Relaxed surfaces of CoNi6Ga (P4/mmm)

Miller indices refer to the conventional cell with roughly a = 5.0 Å, c = 3.5 Å. A slab's termination, or an adsorbate's site, needn't be the most stable one. Unless it was free, the lattice is the bulk crystal's, which may come from another functional.

A (201) slab (6 Co, 6 Ga and 36 Ni atoms, net moment 33.9 μB), relaxed in r2SCAN:
48
Lattice="4.9654 0 0 0 8.6227 0 0 0 24.2066" pbc="T T F"
Ga 2.483 7.196 6.882
Ni 1.231 0.743 7.081
Ni 3.734 0.743 7.081
Co 0 2.876 7.091
Ni 2.483 2.892 7.082
Ni 1.224 5.021 7.081
Ni 3.742 5.021 7.081
Ni 0 7.185 7.089
Co 0 5.758 9.041
Ni 0 1.444 9.08
Ga 2.483 1.452 9.076
Ni 1.225 3.627 9.051
Ni 3.74 3.627 9.051
Ni 2.483 5.782 9.05
Ni 1.227 7.897 9.07
Ni 3.739 7.897 9.07
Co 0 0.018 11.087
Ni 2.483 0.016 11.077
Ni 1.218 2.167 11.111
Ni 3.748 2.167 11.111
Ni 0 4.338 11.095
Ga 2.483 4.337 11.091
Ni 1.22 6.499 11.067
Ni 3.745 6.499 11.067
Ni 1.218 0.759 13.096
Ni 3.748 0.759 13.096
Co 0 2.909 13.12
Ni 2.483 2.91 13.129
Ni 1.22 5.051 13.14
Ni 3.745 5.051 13.14
Ni 0 7.211 13.112
Ga 2.483 7.212 13.115
Ni 0 1.483 15.127
Ga 2.483 1.475 15.13
Ni 1.227 3.653 15.136
Ni 3.739 3.653 15.136
Co 0 5.792 15.165
Ni 2.483 5.767 15.156
Ni 1.225 7.922 15.156
Ni 3.74 7.922 15.156
Ni 2.483 0.034 17.125
Co 0 0.05 17.116
Ni 1.231 2.184 17.126
Ni 3.734 2.184 17.126
Ni 0 4.364 17.118
Ni 1.224 6.528 17.125
Ni 3.742 6.528 17.125
Ga 2.483 4.354 17.324

A (100) slab (6 Co, 6 Ga and 36 Ni atoms, net moment 33.5 μB), relaxed in r2SCAN:
48
Lattice="4.9654 0 0 0 7.0496 0 0 0 28.9161" pbc="T T F"
Ga 2.483 0 7.074
Ni 0 0 7.172
Ni 1.222 1.78 8.311
Ni 3.743 1.78 8.311
Ni 1.222 5.27 8.311
Ni 3.743 5.27 8.311
Ni 2.483 3.525 9.445
Co 0 0 9.487
Ni 2.483 0 9.533
Co 0 3.525 9.453
Ni 1.222 1.771 10.723
Ni 3.743 1.771 10.723
Ni 1.222 5.278 10.723
Ni 3.743 5.278 10.723
Ni 0 0 11.982
Ga 2.483 0 11.991
Ni 0 3.525 11.962
Ga 2.483 3.525 11.968
Ni 1.219 1.762 13.239
Ni 3.746 1.762 13.239
Ni 1.219 5.287 13.239
Ni 3.746 5.287 13.239
Co 0 3.525 14.448
Co 0 0 14.468
Ni 2.483 0 14.464
Ni 2.483 3.525 14.452
Ni 1.219 1.762 15.677
Ni 3.746 1.762 15.677
Ni 1.219 5.287 15.677
Ni 3.746 5.287 15.677
Ga 2.483 0 16.948
Ni 0 3.525 16.934
Ga 2.483 3.525 16.925
Ni 0 0 16.954
Ni 1.222 1.753 18.193
Ni 3.743 1.753 18.193
Ni 1.222 5.296 18.193
Ni 3.743 5.296 18.193
Co 0 3.525 19.429
Ni 2.483 3.525 19.383
Co 0 0 19.463
Ni 2.483 0 19.471
Ni 1.222 1.745 20.605
Ni 3.743 1.745 20.605
Ni 1.222 5.305 20.605
Ni 3.743 5.305 20.605
Ni 0 3.525 21.744
Ga 2.483 3.525 21.842

A (101) slab (8 Co, 8 Ga and 48 Ni atoms, net moment 45.2 μB), relaxed in r2SCAN:
64
Lattice="4.9654 0 0 0 12.1785 0 0 0 25.5169" pbc="T T F"
Ni 2.483 0.174 7.142
Co 0 0.094 7.159
Ni 1.22 2.077 7.822
Ni 3.745 2.077 7.822
Ni 1.256 8.151 7.872
Ni 3.71 8.151 7.872
Ga 2.483 10.212 8.217
Ga 2.483 4.152 8.309
Ni 0 10.163 8.426
Ni 0 4.071 8.526
Ni 1.235 0.019 9.187
Ni 3.73 0.019 9.187
Ni 1.232 6.099 9.156
Ni 3.734 6.099 9.156
Co 0 2.043 9.903
Ni 2.483 2.074 9.918
Co 0 8.097 9.883
Ni 2.483 8.147 9.895
Ni 1.228 4.06 10.623
Ni 3.737 4.06 10.623
Ni 1.226 10.146 10.592
Ni 3.74 10.146 10.592
Ni 0 0.01 11.331
Ga 2.483 0.016 11.327
Ni 0 6.099 11.32
Ga 2.483 6.113 11.308
Ni 1.219 2.067 12.036
Ni 3.746 2.067 12.036
Ni 1.22 8.157 12.032
Ni 3.746 8.157 12.032
Co 0 10.164 12.744
Co 0 4.086 12.773
Ni 2.483 4.085 12.762
Ni 2.483 10.166 12.755
Ni 1.219 0.005 13.481
Ni 3.746 0.005 13.481
Ni 1.22 6.093 13.485
Ni 3.746 6.093 13.485
Ni 0 2.062 14.186
Ga 2.483 2.056 14.19
Ga 2.483 8.137 14.209
Ni 0 8.151 14.196
Ni 1.226 4.105 14.925
Ni 3.74 4.105 14.925
Ni 1.228 10.191 14.894
Ni 3.737 10.191 14.894
Co 0 0.029 15.614
Ni 2.483 6.103 15.622
Co 0 6.154 15.634
Ni 2.483 12.176 15.599
Ni 1.235 2.053 16.33
Ni 3.73 2.053 16.33
Ni 1.232 8.152 16.361
Ni 3.734 8.152 16.361
Ni 0 10.179 16.991
Ni 0 4.088 17.091
Ga 2.483 10.098 17.208
Ga 2.483 4.038 17.3
Ni 1.256 6.1 17.645
Ni 3.71 6.1 17.645
Ni 1.22 12.173 17.695
Ni 3.745 12.173 17.695
Ni 2.483 1.898 18.375
Co 0 1.978 18.358

A (001) slab (3 Co, 3 Ga and 18 Ni atoms, net moment 16.4 μB), relaxed in r2SCAN with the first 8 atoms held:
24
Lattice="4.9654 0 0 0 4.9654 0 0 0 22.8319" pbc="T T F"
Co 0 0 10.535
Ni 2.483 0 10.535
Ni 0 2.483 10.535
Ga 2.483 2.483 10.535
Ni 1.218 1.218 12.297
Ni 3.747 1.218 12.297
Ni 1.218 3.747 12.297
Ni 3.747 3.747 12.297
Ga 2.483 2.483 6.943
Co 0 0 7.027
Ni 2.483 0 7.093
Ni 0 2.483 7.093
Ni 1.226 1.226 8.774
Ni 3.74 1.226 8.774
Ni 1.226 3.74 8.774
Ni 3.74 3.74 8.774
Ga 2.483 2.483 14.042
Co 0 0 14.115
Ni 2.483 0 14.065
Ni 0 2.483 14.065
Ni 1.237 1.237 15.75
Ni 3.728 1.237 15.75
Ni 1.237 3.728 15.75
Ni 3.728 3.728 15.75
